Relaxed structures: I4/mcm Zr2Ni(101) on P63/mmc Zr(0001)

4 cells of Zr2Ni(101) on 12 of Zr(0001), with [010] along [11-20]; the film is strained by +1.2% and +0.3% in the plane and −0.8% along its normal. The learned potential PET-MAD placed the film on the substrate, for up to three pairs of terminations. DFT then relaxed up to 6 Å on each side of the interface, with the rest of the substrate held and the rest of the film rigid, and the same atoms of each slab alone.

The interface (24 Ni and 108 Zr atoms), relaxed in r2SCAN+rVV10:
132
Lattice="-6.4726 0 0 0 -16.8164 0 0 0 35.84" pbc="T T F"
Zr -4.866 -15.883 6.526
Zr -1.63 -15.883 6.526
Zr -3.248 -13.08 6.526
Zr -0.012 -13.08 6.526
Zr -4.866 -10.277 6.526
Zr -1.63 -10.277 6.526
Zr -3.248 -7.474 6.526
Zr -0.012 -7.474 6.526
Zr -4.866 -4.672 6.526
Zr -1.63 -4.672 6.526
Zr -3.248 -1.869 6.526
Zr -0.012 -1.869 6.526
Zr -6.472 -14.95 8.953
Zr -3.236 -14.95 8.953
Zr -4.854 -12.147 8.953
Zr -1.617 -12.147 8.953
Zr -6.472 -9.345 8.953
Zr -3.236 -9.345 8.953
Zr -4.854 -6.542 8.953
Zr -1.617 -6.542 8.953
Zr -6.472 -3.739 8.953
Zr -3.236 -3.739 8.953
Zr -4.854 -0.936 8.953
Zr -1.617 -0.936 8.953
Zr -4.854 -15.882 11.561
Zr -1.618 -15.882 11.561
Zr -3.236 -13.079 11.561
Zr 0 -13.079 11.561
Zr -4.854 -10.277 11.561
Zr -1.618 -10.277 11.561
Zr -3.236 -7.474 11.561
Zr 0 -7.474 11.561
Zr -4.854 -4.671 11.561
Zr -1.618 -4.671 11.561
Zr -3.236 -1.869 11.561
Zr 0 -1.869 11.561
Zr -1.588 -6.586 14.01
Zr -6.382 -3.7 14.032
Zr -6.408 -15.065 14.125
Zr -3.211 -14.914 14.079
Zr -5.024 -12.1 14.071
Zr -1.826 -12.062 14.079
Zr -3.33 -9.379 14.126
Zr -3.188 -3.701 14.104
Zr -4.867 -6.582 14.183
Zr -1.5 -1 14.157
Zr -0.158 -9.319 14.263
Zr -4.614 -0.887 14.263
Zr -0.578 -13.29 16.296
Zr -1.49 -4.9 16.411
Zr -2.908 -7.548 16.493
Zr -4.678 -4.695 16.519
Zr -3.688 -13.203 16.553
Zr -6.114 -1.887 16.627
Zr -1.95 -16.076 16.662
Zr -5.011 -10.361 16.728
Zr -5.359 -15.67 17.084
Zr -1.833 -10.603 17.069
Zr -6.081 -7.358 17.137
Zr -2.765 -2.31 17.16
Zr -6.287 -12.731 18.791
Zr -0.239 -4.285 18.821
Ni -1.011 -15.124 18.933
Zr -3.489 -8.601 18.922
Ni -1.319 -6.799 18.948
Ni -4.615 -2.644 19.021
Zr -3.562 -0.136 18.956
Ni -4.124 -11.183 19.061
Zr -3.377 -5.207 19.208
Zr -0.311 -0.92 19.313
Zr -3.107 -13.736 19.385
Zr -0.064 -9.468 19.367
Zr -5.484 -15.288 20.709
Zr -2.087 -11.062 20.709
Zr -5.565 -6.901 20.653
Zr -2.353 -2.656 20.706
Ni -1.264 -5.193 21.023
Ni -1.095 -13.576 21.062
Ni -4.385 -9.456 21.11
Ni -4.537 -1.046 21.114
Zr -2.223 -16.156 21.411
Zr -5.368 -11.957 21.448
Zr -2.198 -7.758 21.413
Zr -5.486 -3.576 21.441
Zr -3.302 -13.658 22.738
Zr -0.103 -9.41 22.717
Zr -3.377 -5.237 22.692
Zr -0.18 -1.008 22.704
Ni -4.42 -7.76 23.049
Ni -1.211 -3.559 23.045
Ni -4.441 -16.177 23.067
Ni -1.151 -11.96 23.073
Zr -0.124 -14.52 23.441
Zr -3.328 -10.317 23.437
Zr -0.123 -6.102 23.407
Zr -3.371 -1.902 23.438
Zr -2.23 -16.202 24.728
Zr -5.467 -11.998 24.728
Zr -2.23 -7.794 24.728
Zr -5.467 -3.59 24.728
Ni -4.406 -14.537 25.072
Ni -1.169 -10.333 25.072
Ni -4.406 -6.129 25.072
Ni -1.169 -1.925 25.072
Zr -2.222 -12.864 25.445
Zr -5.458 -8.66 25.445
Zr -2.222 -4.456 25.445
Zr -5.458 -0.252 25.445
Zr -0.12 -14.552 26.775
Zr -3.356 -10.348 26.775
Zr -0.12 -6.144 26.775
Zr -3.356 -1.94 26.775
Ni -4.41 -12.94 27.121
Ni -1.173 -8.736 27.121
Ni -4.41 -4.532 27.121
Ni -1.173 -0.328 27.121
Zr -3.355 -15.429 27.457
Zr -0.118 -11.225 27.457
Zr -3.355 -7.021 27.457
Zr -0.118 -2.817 27.457
Zr -2.231 -12.836 28.724
Zr -5.467 -8.632 28.724
Zr -2.231 -4.428 28.724
Zr -5.467 -0.224 28.724
Ni -1.085 -15.358 29.014
Ni -4.321 -11.153 29.014
Ni -1.085 -6.949 29.014
Ni -4.321 -2.745 29.014
Zr -5.385 -13.616 29.323
Zr -2.149 -9.412 29.323
Zr -5.385 -5.207 29.323
Zr -2.149 -1.003 29.323

The strained slab of I4/mcm Zr2Ni(101) alone (24 Ni and 48 Zr atoms), relaxed in r2SCAN+rVV10:
72
Lattice="-6.4726 0 0 0 -16.8164 0 0 0 24" pbc="T T F"
Zr -0.185 -13.025 6.705
Zr -3.421 -8.821 6.705
Zr -0.187 -4.617 6.705
Zr -3.423 -0.412 6.705
Ni -1.254 -15.404 7.058
Ni -4.49 -11.2 7.058
Ni -1.254 -6.996 7.058
Ni -4.491 -2.792 7.058
Zr -3.342 -13.738 7.354
Zr -0.104 -9.534 7.354
Zr -3.343 -5.329 7.354
Zr -0.106 -1.125 7.354
Zr -5.464 -15.346 8.632
Zr -2.227 -11.142 8.632
Zr -5.464 -6.938 8.632
Zr -2.228 -2.734 8.632
Ni -1.176 -13.627 8.944
Ni -4.412 -9.423 8.943
Ni -1.177 -5.22 8.944
Ni -4.413 -1.015 8.943
Zr -2.248 -16.2 9.292
Zr -5.483 -11.996 9.292
Zr -2.247 -7.792 9.292
Zr -5.484 -3.588 9.292
Zr -3.354 -13.664 10.642
Zr -0.117 -9.46 10.642
Zr -3.354 -5.256 10.642
Zr -0.118 -1.052 10.642
Ni -4.418 -16.212 11
Ni -1.181 -12.008 11
Ni -4.417 -7.804 11
Ni -1.181 -3.6 11
Zr -0.127 -14.548 11.359
Zr -3.363 -10.344 11.36
Zr -0.127 -6.139 11.359
Zr -3.364 -1.935 11.359
Zr -2.23 -16.248 12.655
Zr -5.466 -12.043 12.655
Zr -2.23 -7.839 12.655
Zr -5.466 -3.635 12.655
Ni -4.405 -14.583 12.998
Ni -1.169 -10.379 12.998
Ni -4.405 -6.175 12.998
Ni -1.169 -1.97 12.998
Zr -2.222 -12.91 13.371
Zr -5.458 -8.706 13.371
Zr -2.222 -4.502 13.371
Zr -5.458 -0.297 13.371
Zr -0.12 -14.598 14.702
Zr -3.356 -10.393 14.702
Zr -0.12 -6.189 14.702
Zr -3.356 -1.985 14.702
Ni -4.409 -12.986 15.047
Ni -1.173 -8.781 15.047
Ni -4.409 -4.577 15.047
Ni -1.173 -0.373 15.047
Zr -3.354 -15.474 15.383
Zr -0.118 -11.27 15.383
Zr -3.354 -7.066 15.383
Zr -0.118 -2.862 15.383
Zr -2.231 -12.882 16.65
Zr -5.467 -8.678 16.65
Zr -2.231 -4.474 16.65
Zr -5.467 -0.27 16.65
Ni -1.084 -15.403 16.941
Ni -4.321 -11.199 16.941
Ni -1.084 -6.995 16.941
Ni -4.321 -2.791 16.941
Zr -5.385 -13.661 17.249
Zr -2.149 -9.457 17.249
Zr -5.385 -5.253 17.249
Zr -2.149 -1.049 17.249
